Relaxed structures: P-3m1 La2O3(01-11) on P-3m1 Pr2O3(01-11)

1 cell of La2O3(01-11) on 1 of Pr2O3(01-11), with [2-1-10] along [2-1-10]; the film is strained by −0.8% and −1.1% in the plane and +1.7% along its normal. The learned potential PET-MAD placed the film on the substrate, for up to three pairs of terminations. DFT then relaxed up to 6 Å on each side of the interface, with the rest of the substrate held and the rest of the film rigid, and the same atoms of each slab alone.

The interface (14 La, 42 O and 14 Pr atoms), relaxed in r2SCAN+rVV10:
70
Lattice="3.8818 0 0 1.9409 6.9046 0 0 0 53.76" pbc="T T F"
O 1.941 5.916 6.649
Pr 3.879 4.766 7.263
O 1.943 2.801 7.675
Pr 3.881 1.032 7.803
O 3.883 6.829 8.481
O 3.882 4.283 9.544
Pr 1.94 3.117 10.197
O 3.882 1.281 10.393
Pr 3.882 6.363 10.763
O 1.943 5.23 11.422
O 1.941 2.6 12.548
Pr 3.882 1.487 13.211
O 3.882 6.547 13.466
Pr 1.941 4.702 13.72
O 3.882 3.59 14.383
O 3.882 0.963 15.485
Pr 3.882 6.755 16.147
O 1.941 4.91 16.402
Pr 3.882 3.066 16.657
O 1.941 1.953 17.32
O 3.882 6.231 18.421
Pr 1.941 5.118 19.084
O 3.882 3.273 19.338
Pr 1.941 1.429 19.593
O 3.882 0.316 20.256
O 1.941 4.604 21.367
Pr 3.882 3.493 22.038
O 1.941 1.65 22.295
Pr 1.941 6.715 22.54
O 3.882 5.6 23.211
O 3.882 2.987 24.324
Pr 1.941 1.87 24.997
O 3.882 0.037 25.223
Pr 3.882 5.093 25.486
O 1.941 3.982 26.179
O 1.941 1.359 27.288
La 3.882 0.219 27.975
O 3.882 5.309 28.195
La 1.942 3.479 28.471
O 3.882 2.348 29.184
O 1.941 6.599 30.285
La 3.882 5.467 30.998
O 1.941 3.645 31.248
La 3.883 1.821 31.48
O 1.942 0.682 32.189
O 3.883 4.945 33.299
La 1.941 3.81 34.011
O 3.882 1.987 34.251
La 1.941 0.164 34.491
O 1.941 5.934 35.204
O 1.942 3.3 36.315
La 3.882 2.166 37.028
O 1.942 0.342 37.267
La 1.941 5.424 37.507
O 3.882 4.289 38.22
O 3.883 1.655 39.331
La 1.942 0.521 40.044
O 1.941 5.602 40.284
La 3.882 3.779 40.523
O 1.941 2.644 41.236
O 3.884 6.903 42.327
La 1.942 5.77 43.005
O 3.882 3.965 43.379
La 1.94 2.119 43.563
O 3.883 0.948 44.213
O 1.942 5.313 45.285
La 3.881 4.204 45.962
O 1.943 2.434 46.089
La 3.879 0.472 46.499
O 3.882 6.228 47.114

The slab of P-3m1 Pr2O3(01-11) alone (21 O and 14 Pr atoms), relaxed in r2SCAN+rVV10:
35
Lattice="3.8818 0 0 1.9409 6.9046 0 0 0 33.6" pbc="T T F"
O 1.941 5.916 7.044
Pr 3.879 4.766 7.659
O 1.943 2.801 8.071
Pr 3.881 1.032 8.198
O 3.883 6.829 8.877
O 3.882 4.283 9.939
Pr 1.94 3.117 10.592
O 3.882 1.281 10.789
Pr 3.882 6.363 11.158
O 1.943 5.23 11.817
O 1.941 2.6 12.944
Pr 3.882 1.487 13.607
O 3.882 6.547 13.861
Pr 1.941 4.702 14.116
O 3.882 3.59 14.779
O 3.882 0.963 15.88
Pr 3.882 6.755 16.543
O 1.941 4.91 16.798
Pr 3.882 3.066 17.052
O 1.941 1.953 17.715
O 3.882 6.231 18.817
Pr 1.941 5.118 19.479
O 3.882 3.273 19.734
Pr 1.941 1.429 19.989
O 3.882 0.316 20.652
O 1.941 4.571 21.745
Pr 3.882 3.464 22.407
O 1.94 1.624 22.757
Pr 1.942 6.672 22.963
O 3.883 5.531 23.611
O 3.881 2.955 24.663
Pr 1.94 1.844 25.328
O 3.884 0.102 25.478
Pr 3.881 4.981 25.862
O 1.94 3.871 26.514

The strained slab of P-3m1 La2O3(01-11) alone (14 La and 21 O atoms), relaxed in r2SCAN+rVV10:
35
Lattice="3.8818 0 0 1.9409 6.9046 0 0 0 33.6" pbc="T T F"
O 1.943 1.473 6.907
La 3.885 0.343 7.542
O 3.88 5.272 7.944
La 1.943 3.514 8.066
O 3.884 2.4 8.748
O 1.942 6.739 9.827
La 3.882 5.579 10.493
O 1.943 3.727 10.671
La 3.883 1.921 11.038
O 1.942 0.795 11.742
O 3.883 5.029 12.833
La 1.942 3.895 13.545
O 3.883 2.071 13.785
La 1.942 0.248 14.024
O 1.942 6.018 14.738
O 1.943 3.385 15.849
La 3.883 2.25 16.561
O 1.942 0.426 16.801
La 1.942 5.508 17.041
O 3.883 4.373 17.754
O 3.883 1.74 18.865
La 1.942 0.605 19.577
O 1.942 5.686 19.817
La 3.883 3.864 20.057
O 1.942 2.729 20.77
O 1.944 0.083 21.86
La 1.943 5.855 22.539
O 3.883 4.049 22.913
La 1.941 2.204 23.097
O 3.883 1.032 23.747
O 1.943 5.397 24.819
La 3.882 4.288 25.495
O 1.944 2.519 25.622
La 3.88 0.556 26.033
O 3.882 6.312 26.648
